Relaxed structures: Al0.9375Ga0.0625N/In0.3125Al0.1875Ga0.5N on GaN(0001)

Each layer is strained to the substrate's lattice, and an alloy is one quasirandom cell.

A superlattice of the two layers (Al27Ga15In6N48), relaxed in r2SCAN:
96
Lattice="6.364 0 0 -3.182 5.5114 0 0 0 30.9787" pbc="T T T"
N 1.601 0.906 0.614
N 4.761 0.911 0.61
N -0.006 3.689 0.608
N 3.187 3.677 0.59
Al -0.002 1.836 1.145
Al 3.183 1.838 1.172
Al -1.592 4.591 1.184
Al 1.592 4.592 1.171
N 0 1.836 3.046
N 3.181 1.84 3.065
N -1.594 4.589 3.072
N 1.594 4.589 3.064
Al 1.588 0.92 3.634
Al 4.776 0.919 3.632
Al 0.001 3.669 3.635
Al 3.181 3.672 3.648
N 1.588 0.919 5.525
N 4.776 0.918 5.524
N 0 3.668 5.526
N 3.181 3.672 5.54
Al 0 1.835 6.111
Al 3.182 1.83 6.101
Al -1.587 4.593 6.1
Al 1.587 4.593 6.102
N -0.001 1.834 8.009
N 3.183 1.791 7.991
N -1.553 4.612 7.99
N 1.553 4.613 7.991
Al 1.59 0.917 8.588
Al 4.774 0.916 8.591
Al 0 3.67 8.588
Ga 3.182 3.671 8.584
N 1.589 0.916 10.486
N 4.774 0.916 10.491
N 0 3.669 10.485
N 3.182 3.671 10.531
Al 0.001 1.835 11.076
Al 3.18 1.832 11.07
Al -1.588 4.59 11.067
Al 1.588 4.588 11.07
N 0.002 1.835 12.982
N 3.179 1.839 12.958
N -1.594 4.585 12.952
N 1.593 4.583 12.959
Al 1.605 0.902 13.533
Al 4.758 0.905 13.523
Al -0.003 3.689 13.542
Al 3.184 3.672 13.549
N 1.677 0.82 15.413
N 4.681 0.859 15.392
N -0.035 3.789 15.429
N 3.217 3.69 15.466
Ga 3.18 1.822 16.089
Al -1.585 4.596 16.091
Ga 1.586 4.594 16.104
In 0.001 1.824 16.152
N -1.6 4.597 18.019
N 3.18 1.827 18.06
N 1.595 4.599 18.09
N -0.004 1.817 18.279
Ga -0.013 3.697 18.726
Ga 3.189 3.659 18.712
Ga 1.623 0.899 18.773
Ga 4.735 0.912 18.795
N -0.016 3.708 20.627
N 1.73 0.969 20.724
N 3.193 3.53 20.67
N 4.635 0.984 20.763
Al 3.167 1.856 21.437
In 0.015 1.848 21.492
In 1.608 4.569 21.53
In -1.611 4.586 21.567
N 3.086 1.961 23.411
N 0.097 1.908 23.66
N 1.633 4.471 23.677
N -1.63 4.574 23.731
Ga 1.63 0.943 24.261
In 4.721 0.948 24.285
Ga 0.01 3.697 24.332
Al 3.176 3.653 24.289
N 1.712 0.836 26.234
N 3.225 3.677 26.25
N -0.021 3.801 26.281
N 4.687 0.872 26.398
Al -1.581 4.599 26.904
In 0.046 1.845 27.004
Ga 3.176 1.845 26.988
Ga 1.604 4.576 26.966
N -1.595 4.597 28.852
N 1.593 4.582 28.946
N 3.17 1.842 28.958
N 0.003 1.837 29.126
Ga 1.605 0.895 29.629
Ga 4.753 0.905 29.621
Ga -0.013 3.701 29.618
Ga 3.193 3.682 29.589

A superlattice of the two layers (Al27Ga13In8N48), relaxed in r2SCAN:
96
Lattice="6.364 0 0 -3.182 5.5114 0 0 0 30.9787" pbc="T T T"
N 3.179 1.844 0.513
N -0.003 1.845 0.723
N 1.586 4.593 0.747
N -1.593 4.594 0.762
Al 1.603 0.939 1.231
Al 4.754 0.936 1.228
Al 3.177 3.654 1.244
Al -0.002 3.672 1.283
N 1.599 0.934 3.119
N 4.759 0.932 3.117
N 3.178 3.661 3.131
N -0.002 3.673 3.153
Al -0.003 1.838 3.697
Al 3.179 1.837 3.715
Al -1.592 4.6 3.683
Al 1.587 4.6 3.686
N -0.002 1.836 5.588
N 3.18 1.798 5.587
N -1.561 4.619 5.567
N 1.556 4.62 5.568
Al 1.587 0.92 6.165
Al 4.773 0.92 6.166
Al -0.003 3.678 6.151
Ga 3.18 3.681 6.166
N -0.002 3.677 8.04
N 1.589 0.92 8.051
N 4.772 0.92 8.051
N 3.18 3.677 8.106
Al -0.002 1.841 8.618
Al 3.18 1.833 8.629
Al -1.585 4.597 8.629
Al 1.582 4.597 8.629
N -0.001 1.841 10.501
N 3.181 1.836 10.509
N -1.588 4.595 10.51
N 1.585 4.595 10.509
Al 1.588 0.921 11.072
Al 4.774 0.92 11.072
Al -0.001 3.674 11.083
Al 3.18 3.677 11.068
N 3.18 3.677 12.95
N 1.588 0.921 12.952
N 4.774 0.92 12.951
N 0 3.674 12.968
Al -0.002 1.83 13.53
Al 3.182 1.837 13.507
Al -1.598 4.598 13.519
Al 1.596 4.6 13.526
N -0.004 1.822 15.419
N 3.183 1.835 15.382
N -1.603 4.602 15.403
N 1.601 4.605 15.414
Ga -0.004 3.678 16.004
Ga 3.184 3.659 16.042
Ga 1.607 0.925 16.053
Ga 4.754 0.929 16.073
N -0.009 3.679 17.899
N 1.72 0.981 17.997
N 4.645 0.991 18.035
N 3.192 3.53 17.976
Al 3.167 1.852 18.708
In 0.016 1.842 18.8
In -1.597 4.588 18.818
In 1.6 4.572 18.792
N 3.083 1.948 20.666
N 0.096 1.898 20.942
N 1.629 4.459 20.93
N -1.628 4.563 20.978
Ga 1.633 0.928 21.511
In 4.716 0.933 21.533
Al 3.176 3.643 21.529
Ga 0.007 3.691 21.589
N 1.714 0.821 23.467
N 3.225 3.667 23.477
N -0.021 3.789 23.533
N 4.687 0.86 23.632
Al -1.587 4.589 24.136
In 0.047 1.824 24.23
Ga 3.175 1.836 24.204
Ga 1.61 4.567 24.194
N 3.165 1.834 26.15
N -1.612 4.595 26.075
N 1.601 4.579 26.167
N 0 1.812 26.348
Ga 1.618 0.895 26.847
Ga 4.733 0.906 26.83
Ga -0.018 3.691 26.777
Ga 3.188 3.655 26.803
N -0.016 3.702 28.671
N 1.726 0.979 28.788
N 4.628 0.984 28.777
N 3.183 3.522 28.756
In -0.007 1.841 29.53
Al 3.179 1.838 29.501
In -1.607 4.59 29.596
In 1.594 4.589 29.569
